Relaxed structures: Fr2NbOF5

A uniaxial stress strained Fr2NbOF5 along [100]. Positive strain is tensile. The atoms and the rest of the lattice relaxed, so that the only stress is the imposed one.

Fr2NbOF5 (I4mm), relaxed in PBEsol:
{"group": "I4mm", "cell": {"a": 6.395, "c": 9.919}, "sites": [["F", "2a", 0, 0, 0.4543], ["F", "8c", 0.2146, 0.2146, 0.2648], ["Fr", "4b", 0, 0.5, 0.4996], ["Nb", "2a", 0, 0, 0.2441], ["O", "2a", 0, 0, 0.0662]]}

Fr2NbOF5 (I4mm), relaxed in r2SCAN+rVV10:
{"group": "I4mm", "cell": {"a": 6.368, "c": 9.723}, "sites": [["F", "2a", 0, 0, 0.4577], ["F", "8c", 0.2159, 0.2159, 0.264], ["Fr", "4b", 0, 0.5, 0.0015], ["Nb", "2a", 0, 0, 0.2433], ["O", "2a", 0, 0, 0.0626]]}

Fr2NbOF5 (I4mm), -1.5% uniaxial strain along [100], relaxed in r2SCAN:
{"group": "Imm2", "cell": {"a": 6.369, "b": 6.502, "c": 9.959}, "sites": [["F", "2a", 0, 0, 0.5464], ["F", "8e", 0.2157, 0.2116, 0.7354], ["Fr", "2b", 0, 0.5, 0.5031], ["Fr", "2b", 0, 0.5, 0.9973], ["Nb", "2a", 0, 0, 0.7562], ["O", "2a", 0, 0, 0.9326]]}

Fr2NbOF5 (I4mm), -1.5% uniaxial strain along [100], relaxed in PBEsol:
{"group": "Imm2", "cell": {"a": 6.299, "b": 6.436, "c": 9.974}, "sites": [["F", "2a", 0, 0, 0.5466], ["F", "8e", 0.2175, 0.2133, 0.7351], ["Fr", "2b", 0, 0.5, 0.504], ["Fr", "2b", 0, 0.5, 0.9976], ["Nb", "2a", 0, 0, 0.7558], ["O", "2a", 0, 0, 0.9328]]}

Fr2NbOF5 (I4mm), -1.5% uniaxial strain along [100], relaxed in r2SCAN+rVV10:
{"group": "Imm2", "cell": {"a": 6.273, "b": 6.403, "c": 9.785}, "sites": [["F", "2a", 0, 0, 0.5436], ["F", "8e", 0.2189, 0.2147, 0.736], ["Fr", "2b", 0, 0.5, 0.5016], ["Fr", "2b", 0, 0.5, 0.9953], ["Nb", "2a", 0, 0, 0.7566], ["O", "2a", 0, 0, 0.9362]]}

Fr2NbOF5 (I4mm), -3% uniaxial strain along [100], relaxed in r2SCAN:
{"group": "Imm2", "cell": {"a": 6.272, "b": 6.543, "c": 10.018}, "sites": [["F", "2a", 0, 0, 0.5474], ["F", "8e", 0.2187, 0.2104, 0.7353], ["Fr", "2b", 0, 0.5, 0.5067], ["Fr", "2b", 0, 0.5, 0.9943], ["Nb", "2a", 0, 0, 0.7561], ["O", "2a", 0, 0, 0.9315]]}

Fr2NbOF5 (I4mm), -3% uniaxial strain along [100], relaxed in PBEsol:
{"group": "Imm2", "cell": {"a": 6.203, "b": 6.473, "c": 10.04}, "sites": [["F", "2a", 0, 0, 0.5477], ["F", "8e", 0.2205, 0.2122, 0.735], ["Fr", "2b", 0, 0.5, 0.5067], ["Fr", "2b", 0, 0.5, 0.9951], ["Nb", "2a", 0, 0, 0.7558], ["O", "2a", 0, 0, 0.9317]]}

Fr2NbOF5 (I4mm), -3% uniaxial strain along [100], relaxed in r2SCAN+rVV10:
{"group": "Imm2", "cell": {"a": 6.178, "b": 6.439, "c": 9.84}, "sites": [["F", "2a", 0, 0, 0.5444], ["F", "8e", 0.222, 0.2136, 0.7359], ["Fr", "2b", 0, 0.5, 0.5055], ["Fr", "2b", 0, 0.5, 0.9922], ["Nb", "2a", 0, 0, 0.7565], ["O", "2a", 0, 0, 0.9351]]}

Fr2NbOF5 (I4mm), -4.5% uniaxial strain along [100], relaxed in r2SCAN:
{"group": "Imm2", "cell": {"a": 6.175, "b": 6.585, "c": 10.07}, "sites": [["F", "2a", 0, 0, 0.5479], ["F", "8e", 0.2216, 0.2093, 0.7352], ["Fr", "2b", 0, 0.5, 0.5111], ["Fr", "2b", 0, 0.5, 0.9911], ["Nb", "2a", 0, 0, 0.7559], ["O", "2a", 0, 0, 0.9305]]}

Fr2NbOF5 (I4mm), -4.5% uniaxial strain along [100], relaxed in PBEsol:
{"group": "Imm2", "cell": {"a": 6.107, "b": 6.517, "c": 10.082}, "sites": [["F", "2a", 0, 0, 0.5482], ["F", "8e", 0.2235, 0.211, 0.7348], ["Fr", "2b", 0, 0.5, 0.5121], ["Fr", "2b", 0, 0.5, 0.9911], ["Nb", "2a", 0, 0, 0.7557], ["O", "2a", 0, 0, 0.9308]]}

Fr2NbOF5 (I4mm), -4.5% uniaxial strain along [100], relaxed in r2SCAN+rVV10:
{"group": "Imm2", "cell": {"a": 6.082, "b": 6.474, "c": 9.9}, "sites": [["F", "2a", 0, 0, 0.5457], ["F", "8e", 0.2252, 0.2126, 0.736], ["Fr", "2b", 0, 0.5, 0.509], ["Fr", "2b", 0, 0.5, 0.9879], ["Nb", "2a", 0, 0, 0.7565], ["O", "2a", 0, 0, 0.9341]]}

Fr2NbOF5 (I4mm), -4.5% uniaxial strain along [100], other dimensions held, relaxed in r2SCAN:
{"group": "Imm2", "cell": {"a": 6.175, "b": 6.466, "c": 9.899}, "sites": [["F", "2a", 0, 0, 0.5455], ["F", "8e", 0.222, 0.2128, 0.7358], ["Fr", "2b", 0, 0.5, 0.5068], ["Fr", "2b", 0, 0.5, 0.9913], ["Nb", "2a", 0, 0, 0.7564], ["O", "2a", 0, 0, 0.9339]]}

Fr2NbOF5 (I4mm), -4.5% uniaxial strain along [100], other dimensions held, relaxed in PBEsol:
{"group": "Imm2", "cell": {"a": 6.107, "b": 6.395, "c": 9.919}, "sites": [["F", "2a", 0, 0, 0.5458], ["F", "8e", 0.2238, 0.2148, 0.7356], ["Fr", "2b", 0, 0.5, 0.5072], ["Fr", "2b", 0, 0.5, 0.9918], ["Nb", "2a", 0, 0, 0.7561], ["O", "2a", 0, 0, 0.934]]}

Fr2NbOF5 (I4mm), -4.5% uniaxial strain along [100], other dimensions held, relaxed in r2SCAN+rVV10:
{"group": "Imm2", "cell": {"a": 6.082, "b": 6.369, "c": 9.715}, "sites": [["F", "2a", 0, 0, 0.5424], ["F", "8e", 0.2254, 0.2158, 0.7363], ["Fr", "2b", 0, 0.5, 0.5056], ["Fr", "2b", 0, 0.5, 0.9896], ["Nb", "2a", 0, 0, 0.7568], ["O", "2a", 0, 0, 0.9376]]}
